Relaxed structures from a DFT study of gaseous GaCl2(NHtBu); name: (tert-butylamido)dichlorogallium

They can include metastable forms and fragments. An ion may have rearranged or come apart. Learned potentials proposed many of the starting structures.

The neutral form of GaCl2(NHtBu) (4 C, 2 Cl, 1 Ga, 10 H and 1 N atoms, singlet), relaxed in ωB97X-D3(BJ):
18
pbc="F F F"
Ga -1.84 -0.832 1.56
Cl -3.687 -0.304 2.474
Cl -1.055 -2.749 2.034
C 0.184 -1.008 -1.182
C 0.226 0.216 -0.258
C 0.43 1.488 -1.088
C 1.37 0.066 0.756
N -1.06 0.341 0.451
H -0.632 -0.907 -1.914
H 1.133 -1.123 -1.728
H 0.018 -1.93 -0.603
H 1.38 1.442 -1.642
H -0.387 1.611 -1.818
H 0.458 2.378 -0.439
H 1.404 0.938 1.428
H 1.228 -0.838 1.37
H 2.344 -0.023 0.248
H -1.513 1.236 0.351

The cation of GaCl2(NHtBu) (4 C, 2 Cl, 1 Ga, 10 H and 1 N atoms, charge +1, doublet), relaxed in ωB97X-D3(BJ):
18
pbc="F F F"
Ga 0.276 -2.537 0.075
Cl -1.388 -3.28 1.073
Cl 1.593 -3.299 -1.336
C 1.081 1.516 -0.234
C 0.068 0.393 0.044
C -0.978 0.854 1.104
C -0.619 -0.11 -1.227
N 0.744 -0.728 0.655
H 1.573 1.849 0.692
H 1.846 1.187 -0.952
H 0.548 2.376 -0.663
H -1.52 1.71 0.673
H -0.489 1.182 2.032
H -1.698 0.055 1.332
H -1.34 -0.921 -1.003
H -1.213 0.688 -1.693
H 0.117 -0.453 -1.972
H 1.399 -0.483 1.4

The anion of GaCl2(NHtBu) (4 C, 2 Cl, 1 Ga, 10 H and 1 N atoms, charge -1, doublet), relaxed in ωB97X-D3(BJ):
18
pbc="F F F"
Ga -1.509 -0.502 2.128
Cl -3.781 -0.377 2.028
Cl -0.934 -2.729 2.011
C 0.102 -0.955 -1.168
C 0.214 0.254 -0.217
C 0.481 1.524 -1.048
C 1.386 0.032 0.747
N -1.001 0.442 0.564
H -0.738 -0.808 -1.869
H 1.023 -1.098 -1.763
H -0.095 -1.87 -0.59
H 1.397 1.429 -1.658
H -0.364 1.719 -1.731
H 0.584 2.395 -0.381
H 1.464 0.878 1.449
H 1.239 -0.89 1.331
H 2.338 -0.059 0.196
H -1.804 0.615 -0.029

The neutral form of GaCl(NHtBu) (4 C, 1 Cl, 1 Ga, 10 H and 1 N atoms, doublet), relaxed in ωB97X-D3(BJ):
17
pbc="F F F"
Ga -0.135 -2.524 1.126
Cl -1.547 -3.521 2.445
C 1.307 -0.429 -0.698
C 0.04 0.188 -0.103
C 0.411 1.412 0.749
C -0.912 0.61 -1.233
N -0.618 -0.811 0.74
H 1.062 -1.31 -1.314
H 2.004 -0.741 0.098
H 1.831 0.296 -1.34
H 0.893 2.193 0.139
H 1.1 1.122 1.558
H -0.49 1.849 1.21
H -1.844 1.027 -0.818
H -1.176 -0.259 -1.855
H -0.454 1.378 -1.876
H -1.472 -0.481 1.172

The cation of GaCl(NHtBu) (4 C, 1 Cl, 1 Ga, 10 H and 1 N atoms, charge +1, singlet), relaxed in ωB97X-D3(BJ):
17
pbc="F F F"
Ga -0.47 -2.147 1.211
Cl 0.024 -4.062 1.683
C 1.059 -0.683 -0.436
C -0.079 0.274 -0.064
C 0.455 1.493 0.691
C -0.875 0.685 -1.304
N -0.965 -0.514 0.843
H 0.673 -1.572 -0.978
H 1.633 -0.99 0.466
H 1.8 -0.227 -1.108
H 1.111 2.089 0.039
H 1.028 1.191 1.581
H -0.373 2.141 1.016
H -1.732 1.317 -1.022
H -1.256 -0.196 -1.843
H -0.241 1.268 -1.99
H -1.791 -0.066 1.218

The anion of GaCl(NHtBu) (4 C, 1 Cl, 1 Ga, 10 H and 1 N atoms, charge -1, singlet), relaxed in ωB97X-D3(BJ):
17
pbc="F F F"
Ga -0.75 -2.445 1.433
Cl -2.778 -2.032 2.694
C 1.243 -0.806 -0.569
C 0.099 0.107 -0.109
C 0.701 1.331 0.614
C -0.675 0.6 -1.35
N -0.774 -0.632 0.78
H 0.845 -1.689 -1.094
H 1.818 -1.171 0.297
H 1.929 -0.27 -1.249
H 1.367 1.919 -0.045
H 1.274 0.999 1.494
H -0.105 1.997 0.969
H -1.514 1.246 -1.043
H -1.097 -0.262 -1.891
H -0.032 1.176 -2.042
H -1.549 -0.068 1.111
